Relaxed point defects in La7Te6Ni4Sb3 (P31m)

Each is one defect in a periodic cell, named by the atoms that it adds and removes. Nearby atoms may have rearranged, and its site needn't be the most stable one. Unless it was free, the lattice is the bulk crystal's, which may come from another functional.

Ni in place of one La atom (La20Ni13Sb9Te18, charge -3), relaxed in r2SCAN+rVV10:
60
Lattice="-11.9982 -6.9272 0 0 -13.8543 0 -7.9988 0 11.3928" pbc="T T T"
La -8.017 -13.803 0.001
Te -9.286 -6.929 1.57
Te -9.31 -16.174 1.846
Te -1.334 -6.925 1.82
Te -13.275 -18.467 1.86
Te -5.349 -13.801 1.895
Te -9.321 -11.483 1.889
Te -13.267 -9.214 1.875
Te -5.345 -9.18 1.851
Te -5.365 -4.673 1.874
La -6.659 -16.165 3.585
La -10.647 -13.849 3.554
La -2.644 -13.835 3.599
La -6.682 -11.476 3.649
La -2.674 -9.222 3.57
La -6.805 -6.937 3.637
La -10.567 -4.741 3.603
La -2.67 -4.61 3.555
La -10.582 -9.062 3.672
Ni -13.309 -18.447 4.85
Ni -9.308 -16.15 4.847
Ni -13.356 -13.836 4.822
Ni -9.333 -11.588 4.815
Ni -13.339 -9.205 4.805
Ni -5.355 -13.83 4.878
Ni -5.272 -9.176 4.896
Ni -5.328 -4.646 4.866
Ni -9.294 -6.816 5.348
Sb -11.984 -11.528 5.426
Sb -11.974 -16.178 5.451
Sb -3.987 -11.513 5.514
Sb -7.971 -4.603 5.543
Sb -3.989 -2.318 5.488
Sb -8.048 -9.209 5.635
Sb -3.999 -6.909 5.649
Sb -8.011 -13.854 5.65
Sb -12.029 -6.905 5.657
Ni -10.203 -8.261 6.935
La -13.161 -13.839 7.508
La -13.321 -9.356 7.54
La -13.372 -18.326 7.585
La -9.436 -11.347 7.555
La -5.434 -9.311 7.61
La -17.175 -6.922 7.558
La -5.419 -4.507 7.586
La -9.405 -2.518 7.569
Ni -11.984 -6.943 8.244
Ni -7.987 -13.869 8.255
Ni -15.96 -13.828 8.275
Te -10.456 -13.868 9.33
Te -6.787 -11.72 9.343
Te -10.654 -9.012 9.328
Te -14.433 -6.929 9.347
Te -10.721 -4.859 9.299
Te -14.729 -15.941 9.385
Te -18.427 -13.828 9.373
Te -14.713 -11.709 9.369
Te -6.773 -2.129 9.362
La -11.958 -6.896 11.31
La -8.009 -13.848 11.368

Ni in place of one La atom (La20Ni13Sb9Te18, charge +2, atomic moments summing to 2.6 μB), loosely relaxed in r2SCAN+rVV10:
60
Lattice="-11.9982 -6.9272 0 0 -13.8543 0 -7.9988 0 11.3928" pbc="T T T"
La -11.865 -6.94 0.01
La -4.077 -6.933 0.002
Te -9.329 -16.146 1.782
Te -5.321 -13.852 1.849
Te -9.325 -11.557 1.789
Te -1.322 -11.552 1.798
Te -1.347 -6.924 1.791
Te -1.325 -2.308 1.816
Te -9.135 -6.928 1.984
Te -5.601 -8.824 2.148
Te -5.588 -5 2.115
La -10.629 -18.457 3.494
La -6.66 -16.225 3.482
La -10.657 -13.862 3.519
La -2.64 -13.857 3.527
La -6.658 -11.503 3.505
La -10.627 -9.265 3.504
La -2.689 -9.242 3.471
La -2.698 -4.639 3.488
Ni -6.825 -6.871 3.721
Ni -9.187 -6.925 4.739
Ni -13.299 -18.506 4.846
Ni -13.373 -13.873 4.825
Ni -5.345 -13.87 4.821
Ni -9.276 -11.573 4.84
Ni -13.312 -9.23 4.838
Ni -5.424 -8.96 4.773
Ni -5.425 -4.912 4.773
Ni -9.277 -16.178 4.854
Sb -12.015 -16.154 5.447
Sb -12.02 -11.542 5.449
Sb -4.008 -2.322 5.448
Sb -4.007 -11.517 5.452
Sb -7.973 -9.15 5.477
Sb -7.984 -4.679 5.469
Sb -7.983 -13.849 5.625
Sb -11.977 -6.914 5.642
Sb -4.002 -6.924 5.68
La -9.399 -11.394 7.547
La -17.158 -6.926 7.545
La -13.404 -18.323 7.556
La -13.122 -13.852 7.583
La -13.407 -9.387 7.562
La -5.404 -9.368 7.595
La -9.144 -6.925 7.602
La -5.4 -4.496 7.57
La -9.403 -2.465 7.559
Ni -7.972 -13.851 8.224
Ni -11.993 -6.919 8.224
Ni -15.974 -13.848 8.256
Te -14.456 -6.924 9.332
Te -6.754 -2.125 9.338
Te -14.742 -15.974 9.361
Te -10.382 -13.85 9.39
Te -18.431 -13.848 9.389
Te -14.746 -11.722 9.365
Te -6.755 -11.731 9.35
Te -10.794 -9.041 9.38
Te -10.791 -4.809 9.394
La -15.96 -13.853 11.37

Ni in place of one La atom (La20Ni13Sb9Te18, charge -2, atomic moments summing to 1 μB), loosely relaxed in r2SCAN+rVV10:
60
Lattice="-11.9982 -6.9272 0 0 -13.8543 0 -7.9988 0 11.3928" pbc="T T T"
La -11.949 -6.926 0.029
La -4.088 -6.925 0.051
Te -1.312 -6.933 1.742
Te -9.345 -16.161 1.801
Te -9.347 -11.552 1.803
Te -1.373 -11.542 1.834
Te -1.371 -2.315 1.826
Te -5.381 -13.857 1.853
Te -9.325 -6.928 1.865
Te -5.522 -8.972 2.022
Te -5.513 -4.875 2.019
La -10.651 -18.502 3.549
La -10.652 -9.209 3.545
La -2.726 -9.169 3.531
La -2.717 -4.69 3.525
La -6.698 -16.22 3.569
La -10.677 -13.859 3.561
La -2.691 -13.857 3.565
La -6.697 -11.489 3.57
Ni -5.269 -6.925 3.571
Ni -13.35 -18.492 4.838
Ni -5.388 -13.855 4.824
Ni -13.352 -9.22 4.839
Ni -5.325 -9.158 4.834
Ni -9.42 -6.93 4.827
Ni -5.311 -4.701 4.831
Ni -9.323 -16.14 4.859
Ni -13.346 -13.854 4.941
Ni -9.328 -11.566 4.857
Sb -7.983 -9.151 5.439
Sb -7.979 -4.706 5.438
Sb -4.024 -2.348 5.448
Sb -12.017 -16.171 5.46
Sb -12.013 -11.542 5.458
Sb -4.024 -11.508 5.451
Sb -8.01 -13.856 5.622
Sb -12.014 -6.928 5.625
Sb -15.95 -13.853 5.702
La -13.433 -18.343 7.532
La -9.401 -11.375 7.521
La -13.434 -9.367 7.532
La -5.449 -9.358 7.53
La -17.19 -6.925 7.516
La -9.203 -6.926 7.524
La -5.444 -4.491 7.53
La -9.402 -2.478 7.522
La -13.159 -13.851 7.585
Ni -7.986 -13.856 8.23
Ni -12.036 -6.926 8.238
Ni -16.019 -13.853 8.304
Te -10.424 -13.848 9.34
Te -6.777 -11.73 9.345
Te -14.485 -6.931 9.345
Te -6.775 -2.123 9.346
Te -14.786 -15.984 9.36
Te -18.481 -13.85 9.37
Te -14.786 -11.721 9.365
Te -10.824 -9.047 9.368
Te -10.82 -4.804 9.369
La -16.021 -13.855 11.39

Ni in place of one Sb atom (La21Ni13Sb8Te18, charge +1), loosely relaxed in r2SCAN+rVV10:
60
Lattice="-11.9982 -6.9272 0 0 -13.8543 0 -7.9988 0 11.3928" pbc="T T T"
Te -9.359 -16.166 1.791
Te -5.336 -13.859 1.814
Te -1.328 -11.515 1.777
Te -1.321 -6.95 1.793
Te -5.332 -4.623 1.808
Te -1.334 -2.291 1.818
Te -9.389 -11.648 1.901
Te -5.229 -9.243 1.883
Te -9.383 -6.843 1.877
La -6.682 -16.176 3.517
La -2.66 -13.823 3.527
La -6.67 -11.541 3.522
La -10.655 -9.236 3.525
La -6.671 -6.938 3.52
La -2.651 -4.624 3.512
La -10.717 -18.382 3.619
La -10.727 -13.959 3.629
La -2.561 -9.235 3.61
Ni -5.358 -13.862 4.842
Ni -13.32 -9.202 4.831
Ni -5.31 -4.65 4.835
Ni -13.35 -18.568 4.921
Ni -9.207 -16.149 4.903
Ni -13.44 -13.725 4.865
Ni -9.327 -11.592 4.851
Ni -5.302 -9.214 4.853
Ni -9.368 -6.918 4.852
Ni -11.975 -16.214 5.319
Sb -4.002 -2.307 5.448
Sb -11.987 -11.521 5.475
Sb -4.023 -11.532 5.478
Sb -7.999 -9.238 5.46
Sb -7.988 -4.643 5.477
Sb -4.03 -6.944 5.644
Sb -8.005 -13.826 5.651
Sb -11.976 -6.937 5.652
La -13.394 -18.33 7.543
La -13.165 -13.886 7.509
La -9.438 -2.45 7.535
La -9.421 -11.404 7.564
La -13.422 -9.373 7.562
La -5.425 -9.377 7.569
La -17.166 -6.938 7.567
La -9.163 -6.928 7.565
La -5.401 -4.476 7.555
Ni -15.991 -13.874 8.238
Ni -8.017 -13.847 8.244
Ni -11.986 -6.925 8.251
Te -14.748 -15.979 9.342
Te -10.47 -13.883 9.339
Te -14.737 -11.77 9.34
Te -10.786 -4.789 9.349
Te -6.818 -2.131 9.338
Te -18.441 -13.843 9.364
Te -6.773 -11.738 9.361
Te -10.779 -9.049 9.367
Te -14.442 -6.892 9.357
La -16.006 -13.87 11.384
La -8.01 -13.837 11.378
La -11.977 -6.929 11.382

Ni in place of one Sb atom (La21Ni13Sb8Te18, charge -1), loosely relaxed in r2SCAN+rVV10:
60
Lattice="-11.9982 -6.9272 0 0 -13.8543 0 -7.9988 0 11.3928" pbc="T T T"
La -8.074 -13.864 0.017
Te -1.281 -6.955 1.671
Te -9.358 -16.186 1.831
Te -5.342 -13.839 1.763
Te -1.324 -11.551 1.795
Te -9.346 -6.905 1.848
Te -5.262 -4.643 1.832
Te -1.336 -2.352 1.831
Te -9.411 -11.666 1.948
Te -5.147 -9.224 1.921
La -6.625 -16.176 3.492
La -2.67 -13.867 3.523
La -6.647 -11.529 3.511
La -6.636 -6.948 3.541
La -10.706 -18.439 3.612
La -10.665 -9.253 3.556
La -2.59 -4.73 3.583
La -14.428 -16.117 3.719
La -10.794 -14.013 3.72
Ni -9.08 -16.148 4.718
Ni -13.349 -18.617 4.807
Ni -5.351 -13.855 4.841
Ni -9.311 -11.592 4.837
Ni -13.332 -9.235 4.835
Ni -9.355 -6.936 4.835
Ni -5.283 -4.66 4.826
Ni -5.28 -9.218 4.86
Ni -13.304 -13.905 5.242
Ni -12.094 -16.073 5.415
Sb -7.981 -4.628 5.439
Sb -3.993 -2.34 5.444
Sb -11.989 -11.512 5.524
Sb -3.996 -11.543 5.452
Sb -7.983 -9.245 5.454
Sb -7.992 -13.831 5.601
Sb -12.006 -6.954 5.618
Sb -4.02 -6.923 5.696
La -9.617 -16.231 7.345
La -13.338 -18.213 7.41
La -9.403 -11.402 7.546
La -17.177 -6.95 7.536
La -9.19 -6.904 7.522
La -5.462 -4.483 7.541
La -5.417 -9.382 7.561
La -13.439 -9.338 7.56
La -13.196 -13.776 7.702
Ni -8.048 -13.836 8.199
Ni -11.981 -6.891 8.224
Ni -16.06 -13.845 8.318
Te -6.939 -2.148 9.238
Te -10.788 -9.041 9.325
Te -14.431 -6.803 9.296
Te -10.785 -4.746 9.304
Te -14.786 -15.979 9.37
Te -18.506 -13.866 9.37
Te -10.45 -13.853 9.376
Te -6.767 -11.766 9.353
Te -14.874 -11.661 9.417
La -19.989 -6.956 11.385
La -11.962 -6.924 11.351

Ni in place of one Sb atom (La21Ni13Sb8Te18, charge -3), relaxed in r2SCAN+rVV10:
60
Lattice="-11.9982 -6.9272 0 0 -13.8543 0 -7.9988 0 11.3928" pbc="T T T"
La -8.053 -13.841 0.024
Te -1.332 -11.555 1.715
Te -1.279 -6.937 1.694
Te -9.305 -16.186 1.76
Te -5.316 -13.834 1.791
Te -5.279 -4.647 1.824
Te -1.342 -2.309 1.838
Te -9.349 -11.579 1.903
Te -9.371 -6.885 1.85
Te -5.099 -9.23 1.982
La -6.65 -16.163 3.511
La -6.628 -11.533 3.545
La -6.654 -6.94 3.542
La -2.632 -13.806 3.569
La -10.67 -9.226 3.573
La -2.598 -4.697 3.58
La -10.765 -18.37 3.651
La -10.74 -13.967 3.654
La -14.304 -16.141 3.82
Ni -9.222 -16.131 4.665
Ni -9.292 -11.552 4.821
Ni -13.33 -9.21 4.833
Ni -9.365 -6.929 4.84
Ni -5.283 -4.656 4.812
Ni -5.328 -13.853 4.856
Ni -5.259 -9.208 4.863
Ni -13.301 -18.559 5.057
Ni -13.31 -13.79 5.083
Sb -7.993 -4.618 5.424
Sb -3.987 -2.326 5.443
Ni -12.048 -16.154 5.458
Sb -11.974 -11.507 5.504
Sb -3.991 -11.549 5.495
Sb -7.981 -9.231 5.452
Sb -7.979 -13.847 5.591
Sb -12 -6.958 5.658
Sb -4.01 -6.925 5.66
La -9.812 -16.247 7.211
La -9.4 -11.416 7.517
La -13.407 -9.38 7.543
La -17.199 -6.97 7.55
La -9.192 -6.897 7.517
La -5.464 -4.488 7.516
La -13.412 -18.274 7.571
La -13.189 -13.91 7.577
La -5.422 -9.365 7.555
Ni -8.057 -13.812 8.2
Ni -16.06 -13.861 8.281
Ni -11.98 -6.946 8.28
Te -7.012 -2.173 9.175
Te -10.474 -13.854 9.335
Te -6.768 -11.763 9.343
Te -14.823 -11.719 9.349
Te -10.753 -9.071 9.343
Te -10.77 -4.781 9.333
Te -14.832 -15.983 9.412
Te -18.498 -13.845 9.37
Te -14.451 -6.936 9.364
La -8.005 -0.037 11.345
La -11.945 -6.958 11.382

Ni in place of one Sb atom (La21Ni13Sb8Te18, charge -2, atomic moments summing to 0.5 μB), relaxed in r2SCAN+rVV10:
60
Lattice="-11.9982 -6.9272 0 0 -13.8543 0 -7.9988 0 11.3928" pbc="T T T"
La -8.047 -13.84 0.019
Te -1.326 -11.542 1.708
Te -1.279 -6.946 1.695
Te -9.33 -16.179 1.794
Te -5.313 -13.828 1.789
Te -5.274 -4.649 1.819
Te -1.342 -2.308 1.847
Te -9.368 -11.596 1.901
Te -9.375 -6.869 1.86
Te -5.117 -9.234 1.962
La -6.624 -16.169 3.496
La -6.635 -11.53 3.534
La -6.652 -6.943 3.536
La -2.63 -13.797 3.563
La -10.666 -9.227 3.562
La -2.598 -4.701 3.573
La -10.768 -18.383 3.65
La -10.748 -13.966 3.659
La -14.362 -16.144 3.771
Ni -9.122 -16.132 4.676
Ni -5.334 -13.853 4.845
Ni -9.299 -11.569 4.82
Ni -13.328 -9.209 4.823
Ni -9.36 -6.921 4.844
Ni -5.286 -4.659 4.816
Ni -5.276 -9.211 4.862
Ni -13.292 -18.523 5.066
Ni -13.302 -13.837 5.112
Sb -7.992 -4.621 5.426
Sb -3.982 -2.326 5.437
Ni -12.064 -16.148 5.451
Sb -11.981 -11.508 5.494
Sb -4.003 -11.547 5.495
Sb -7.983 -9.233 5.451
Sb -7.984 -13.845 5.589
Sb -11.999 -6.957 5.656
Sb -4.011 -6.929 5.669
La -9.766 -16.245 7.241
La -9.407 -11.417 7.519
La -13.415 -9.373 7.545
La -17.194 -6.98 7.547
La -9.188 -6.904 7.527
La -5.456 -4.478 7.523
La -13.412 -18.292 7.575
La -13.189 -13.869 7.6
La -5.426 -9.37 7.56
Ni -8.072 -13.83 8.184
Ni -16.055 -13.854 8.286
Ni -11.981 -6.944 8.275
Te -7.009 -2.174 9.189
Te -10.474 -13.861 9.343
Te -6.773 -11.771 9.334
Te -10.763 -9.071 9.34
Te -10.773 -4.78 9.329
Te -14.812 -15.972 9.399
Te -18.491 -13.846 9.372
Te -14.828 -11.707 9.363
Te -14.454 -6.932 9.362
La -11.947 -6.957 11.376
La -8.003 -0.036 11.352

Ni in place of one Te atom (La21Ni13Sb9Te17, charge -2), loosely relaxed in r2SCAN+rVV10:
60
Lattice="-11.9982 -6.9272 0 0 -13.8543 0 -7.9988 0 11.3928" pbc="T T T"
La -11.859 -6.933 0.092
Te -9.314 -16.178 1.808
Te -5.337 -13.856 1.83
Te -9.313 -11.533 1.817
Te -1.366 -11.548 1.808
Te -5.374 -9.225 1.825
Te -1.339 -6.937 1.759
Te -5.372 -4.628 1.83
Te -1.363 -2.307 1.815
Ni -9.726 -6.915 2.289
La -10.598 -9.088 3.478
La -6.765 -6.928 3.544
La -10.615 -4.765 3.467
La -6.675 -16.164 3.584
La -10.677 -13.856 3.555
La -2.644 -13.855 3.558
La -6.673 -11.547 3.582
La -2.652 -9.225 3.55
La -2.65 -4.642 3.555
Ni -13.314 -18.507 4.844
Ni -9.314 -16.135 4.829
Ni -9.311 -11.576 4.825
Ni -13.315 -9.205 4.847
Ni -5.315 -9.198 4.836
Ni -5.319 -4.647 4.832
Ni -13.355 -13.857 4.851
Ni -5.359 -13.851 4.866
Ni -9.339 -6.918 4.905
Sb -11.965 -16.215 5.438
Sb -11.962 -11.5 5.436
Sb -3.99 -11.536 5.455
Sb -7.985 -9.245 5.514
Sb -7.997 -4.61 5.509
Sb -3.987 -2.322 5.459
Sb -8.005 -13.853 5.63
Sb -4.037 -6.929 5.612
Sb -11.982 -6.93 5.673
La -13.403 -18.342 7.532
La -13.135 -13.851 7.502
La -9.396 -11.416 7.539
La -13.4 -9.369 7.535
La -5.413 -9.371 7.537
La -17.173 -6.925 7.538
La -5.415 -4.484 7.532
La -9.403 -2.43 7.54
La -9.17 -6.928 7.592
Ni -15.982 -13.852 8.245
Ni -7.974 -13.856 8.249
Ni -12.003 -6.928 8.294
Te -14.741 -15.96 9.336
Te -14.749 -11.739 9.341
Te -18.427 -13.851 9.371
Te -10.405 -13.845 9.391
Te -6.739 -11.734 9.373
Te -10.784 -9.06 9.379
Te -14.47 -6.926 9.363
Te -10.785 -4.788 9.377
Te -6.741 -2.122 9.364
La -15.974 -13.853 11.387
La -12.028 -6.923 11.391

Ni in place of one Te atom (La21Ni13Sb9Te17, charge -1, atomic moments summing to 0.6 μB), loosely relaxed in r2SCAN+rVV10:
60
Lattice="-11.9982 -6.9272 0 0 -13.8543 0 -7.9988 0 11.3928" pbc="T T T"
La -11.882 -6.927 0.079
Te -9.313 -16.182 1.81
Te -5.335 -13.854 1.826
Te -9.312 -11.527 1.819
Te -1.356 -11.546 1.809
Te -5.372 -9.211 1.829
Te -1.341 -6.929 1.783
Te -5.37 -4.64 1.825
Te -1.348 -2.306 1.812
Ni -9.677 -6.92 2.263
La -10.666 -13.856 3.537
La -2.659 -9.231 3.542
La -10.604 -9.092 3.477
La -6.77 -6.928 3.548
La -10.614 -4.762 3.467
La -2.658 -4.624 3.545
La -6.671 -16.167 3.568
La -2.646 -13.856 3.553
La -6.669 -11.543 3.57
Ni -13.31 -18.501 4.845
Ni -9.316 -16.139 4.831
Ni -9.313 -11.572 4.828
Ni -13.311 -9.208 4.847
Ni -5.32 -9.197 4.835
Ni -5.32 -4.653 4.831
Ni -13.353 -13.854 4.855
Ni -5.359 -13.852 4.859
Ni -9.338 -6.92 4.902
Sb -11.972 -16.2 5.435
Sb -11.97 -11.511 5.433
Sb -3.986 -11.538 5.458
Sb -7.996 -9.243 5.506
Sb -8 -4.612 5.502
Sb -3.99 -2.318 5.458
Sb -8.003 -13.856 5.637
Sb -4.017 -6.928 5.617
Sb -11.984 -6.929 5.673
La -13.403 -18.338 7.539
La -13.141 -13.85 7.522
La -9.401 -11.418 7.547
La -13.405 -9.372 7.542
La -5.407 -9.374 7.544
La -17.174 -6.925 7.541
La -5.405 -4.482 7.54
La -9.405 -2.435 7.549
La -9.17 -6.928 7.599
Ni -15.984 -13.854 8.24
Ni -7.98 -13.856 8.254
Ni -12.005 -6.93 8.291
Te -14.75 -15.964 9.344
Te -14.753 -11.739 9.347
Te -18.426 -13.853 9.369
Te -10.411 -13.853 9.393
Te -6.749 -11.735 9.376
Te -10.785 -9.065 9.376
Te -14.468 -6.925 9.366
Te -10.786 -4.789 9.376
Te -6.746 -2.118 9.372
La -15.98 -13.853 11.385
La -12.017 -6.927 11.385

Sb in place of one La atom (La20Ni12Sb10Te18, charge -2), loosely relaxed in r2SCAN+rVV10:
60
Lattice="-11.9982 -6.9272 0 0 -13.8543 0 -7.9988 0 11.3928" pbc="T T T"
La -8.009 -13.854 0.004
La -4.058 -6.933 0.042
Te -9.269 -6.954 1.476
Te -9.317 -16.202 1.848
Te -5.349 -13.866 1.847
Te -1.349 -6.937 1.76
Te -13.274 -18.494 1.887
Te -9.34 -11.532 1.861
Te -13.274 -9.222 1.871
Te -5.357 -9.222 1.877
Te -5.364 -4.64 1.884
La -10.686 -13.871 3.542
La -6.681 -16.173 3.603
La -2.675 -13.862 3.569
La -6.681 -11.542 3.592
La -2.652 -9.226 3.562
La -10.548 -9.066 3.567
La -6.841 -6.929 3.595
La -10.543 -4.794 3.575
La -2.648 -4.636 3.559
Ni -13.305 -18.522 4.826
Ni -9.328 -16.156 4.834
Ni -13.362 -13.851 4.835
Ni -9.334 -11.565 4.809
Ni -13.3 -9.198 4.834
Ni -5.316 -9.194 4.83
Ni -5.313 -4.658 4.829
Ni -5.37 -13.854 4.88
Sb -11.967 -16.234 5.423
Sb -11.965 -11.495 5.424
Ni -9.374 -6.918 5.364
Sb -3.997 -11.529 5.47
Sb -7.984 -9.237 5.549
Sb -3.995 -2.334 5.473
Sb -8.029 -13.853 5.634
Sb -4.024 -6.925 5.615
Sb -7.987 -4.624 5.575
Sb -12.03 -6.929 5.689
La -13.431 -18.323 7.536
La -13.151 -13.861 7.478
La -9.402 -11.369 7.532
La -13.427 -9.391 7.542
La -17.197 -6.918 7.549
La -9.407 -2.477 7.542
La -5.423 -9.332 7.567
La -5.412 -4.514 7.572
Sb -9.424 -6.869 7.821
Ni -15.943 -13.86 8.248
Ni -8.008 -13.848 8.234
Ni -11.946 -6.916 8.306
Te -10.462 -13.847 9.327
Te -6.8 -11.706 9.35
Te -14.457 -6.927 9.35
Te -6.788 -2.132 9.337
Te -14.725 -15.969 9.355
Te -18.392 -13.847 9.355
Te -14.716 -11.752 9.362
Te -10.835 -9.086 9.414
Te -10.865 -4.728 9.442
La -8.003 -13.851 11.37

Sb in place of one La atom (La20Ni12Sb10Te18, charge -1, atomic moments summing to 0.5 μB), relaxed in r2SCAN+rVV10:
60
Lattice="-11.9982 -6.9272 0 0 -13.8543 0 -7.9988 0 11.3928" pbc="T T T"
La -4.049 -6.931 0.035
Te -9.284 -6.937 1.534
Te -9.323 -16.196 1.847
Te -5.355 -13.864 1.846
Te -1.35 -6.933 1.786
Te -13.281 -18.484 1.876
Te -9.337 -11.531 1.853
Te -13.284 -9.226 1.865
Te -5.354 -9.218 1.868
Te -5.36 -4.64 1.875
La -10.676 -13.865 3.54
La -6.679 -16.174 3.591
La -2.68 -13.858 3.557
La -6.679 -11.54 3.582
La -2.66 -9.229 3.561
La -10.571 -9.108 3.558
La -6.802 -6.931 3.595
La -10.563 -4.757 3.566
La -2.656 -4.63 3.557
Ni -13.303 -18.511 4.834
Ni -9.33 -16.154 4.837
Ni -13.361 -13.851 4.844
Ni -9.332 -11.564 4.822
Ni -13.301 -9.204 4.842
Ni -5.319 -9.195 4.84
Ni -5.313 -4.658 4.841
Ni -5.37 -13.853 4.875
Ni -9.376 -6.927 5.324
Sb -11.974 -16.21 5.439
Sb -11.972 -11.511 5.439
Sb -3.997 -11.532 5.475
Sb -7.993 -9.237 5.538
Sb -3.997 -2.326 5.475
Sb -8.023 -13.856 5.634
Sb -4.013 -6.927 5.626
Sb -7.988 -4.626 5.557
Sb -12.031 -6.931 5.667
La -13.424 -18.317 7.544
La -13.157 -13.858 7.507
La -9.401 -11.383 7.543
La -9.403 -2.466 7.549
La -13.422 -9.396 7.551
La -5.432 -9.336 7.575
La -17.191 -6.921 7.553
La -5.412 -4.506 7.581
Sb -9.437 -6.893 7.767
Ni -15.957 -13.857 8.25
Ni -8.009 -13.852 8.238
Ni -11.933 -6.919 8.278
Te -10.458 -13.849 9.341
Te -14.442 -6.928 9.338
Te -6.782 -2.129 9.347
Te -14.736 -15.971 9.358
Te -18.411 -13.845 9.355
Te -14.724 -11.746 9.367
Te -6.791 -11.716 9.35
Te -10.806 -9.074 9.413
Te -10.819 -4.755 9.429
La -16.019 -13.857 11.387
La -8.003 -13.851 11.369

Sb in place of one Ni atom (La21Ni11Sb10Te18, charge +1), relaxed in r2SCAN+rVV10:
60
Lattice="-11.9982 -6.9272 0 0 -13.8543 0 -7.9988 0 11.3928" pbc="T T T"
La -7.883 -13.852 0.01
La -4.149 -6.923 0.044
Te -9.271 -6.94 1.446
Te -5.202 -13.849 1.625
Te -1.365 -6.934 1.696
Te -13.265 -18.458 1.846
Te -9.302 -16.156 1.81
Te -9.302 -11.557 1.816
Te -1.291 -2.318 1.827
Te -5.38 -9.219 1.885
Te -5.377 -4.625 1.88
La -10.554 -18.538 3.44
La -10.584 -9.178 3.432
La -6.602 -16.056 3.462
La -10.704 -13.859 3.495
La -2.694 -13.853 3.477
La -6.597 -11.643 3.472
La -2.651 -9.221 3.525
La -6.776 -6.916 3.543
La -2.646 -4.641 3.518
Ni -13.311 -18.525 4.805
Ni -9.31 -16.105 4.771
Ni -13.359 -13.856 4.831
Ni -9.308 -11.59 4.773
Ni -13.324 -9.196 4.789
Ni -5.309 -9.233 4.807
Ni -5.284 -4.619 4.786
Ni -5.338 -13.846 4.945
Sb -11.97 -16.223 5.404
Sb -11.978 -11.496 5.405
Sb -3.984 -11.541 5.44
Sb -9.367 -6.932 5.375
Sb -3.983 -2.313 5.436
Sb -7.841 -9.534 5.547
Sb -7.793 -4.3 5.532
Sb -8.023 -13.849 5.611
Sb -4.023 -6.922 5.605
Sb -12.341 -6.953 5.735
La -13.155 -13.86 7.47
La -9.448 -2.424 7.55
La -13.475 -18.321 7.563
La -9.475 -11.443 7.562
La -13.492 -9.4 7.562
La -5.335 -9.398 7.573
La -17.213 -6.924 7.559
La -5.334 -4.448 7.569
Ni -15.914 -13.855 8.223
Ni -8.06 -13.854 8.228
La -9.12 -6.975 8.367
Ni -12.083 -6.947 8.364
Te -6.824 -11.703 9.328
Te -6.81 -2.14 9.335
Te -14.706 -15.964 9.363
Te -18.26 -13.854 9.443
Te -10.508 -13.872 9.373
Te -14.696 -11.752 9.369
Te -14.55 -6.929 9.381
Te -10.964 -9.181 9.499
Te -10.928 -4.718 9.46
La -8.016 -13.85 11.331

Sb in place of one Ni atom (La21Ni11Sb10Te18, charge +3), relaxed in r2SCAN+rVV10:
60
Lattice="-11.9982 -6.9272 0 0 -13.8543 0 -7.9988 0 11.3928" pbc="T T T"
La -7.863 -13.854 0.014
La -4.144 -6.922 0.046
Te -9.269 -6.935 1.435
Te -5.199 -13.862 1.68
Te -1.367 -6.927 1.721
Te -9.3 -16.146 1.803
Te -9.305 -11.562 1.796
Te -1.294 -11.532 1.826
Te -1.3 -2.328 1.807
Te -5.361 -9.245 1.855
Te -5.366 -4.611 1.858
La -10.574 -18.524 3.375
La -6.604 -11.63 3.448
La -10.585 -9.19 3.38
La -6.606 -16.081 3.457
La -10.704 -13.853 3.479
La -2.668 -13.862 3.472
La -2.652 -9.225 3.516
La -6.743 -6.93 3.475
La -2.653 -4.628 3.515
Ni -13.284 -18.562 4.815
Ni -9.282 -16.168 4.791
Ni -13.372 -13.85 4.809
Ni -9.287 -11.542 4.791
Ni -13.288 -9.154 4.824
Ni -5.354 -9.224 4.819
Ni -5.358 -4.628 4.821
Ni -5.351 -13.845 4.886
Sb -11.968 -16.221 5.4
Sb -3.982 -11.557 5.442
Sb -11.974 -11.496 5.404
Sb -9.32 -6.947 5.356
Sb -3.99 -2.308 5.444
Sb -8.012 -13.858 5.619
Sb -7.842 -9.519 5.558
Sb -4.024 -6.929 5.614
Sb -7.853 -4.352 5.552
Sb -12.29 -6.927 5.773
La -13.15 -13.855 7.473
La -13.481 -18.29 7.589
La -17.325 -16.322 7.602
La -17.329 -11.391 7.599
La -9.493 -11.429 7.59
La -13.487 -9.413 7.586
La -17.208 -6.926 7.56
La -9.485 -2.425 7.588
Ni -15.911 -13.858 8.229
Ni -8.074 -13.855 8.212
Ni -12.095 -6.936 8.327
La -9.118 -6.941 8.392
Te -6.826 -11.712 9.313
Te -6.821 -2.141 9.314
Te -14.691 -15.954 9.376
Te -10.516 -13.861 9.382
Te -14.689 -11.756 9.375
Te -14.539 -6.926 9.376
Te -18.256 -13.862 9.456
Te -10.956 -9.158 9.501
Te -10.94 -4.706 9.483
La -8.026 -13.854 11.317
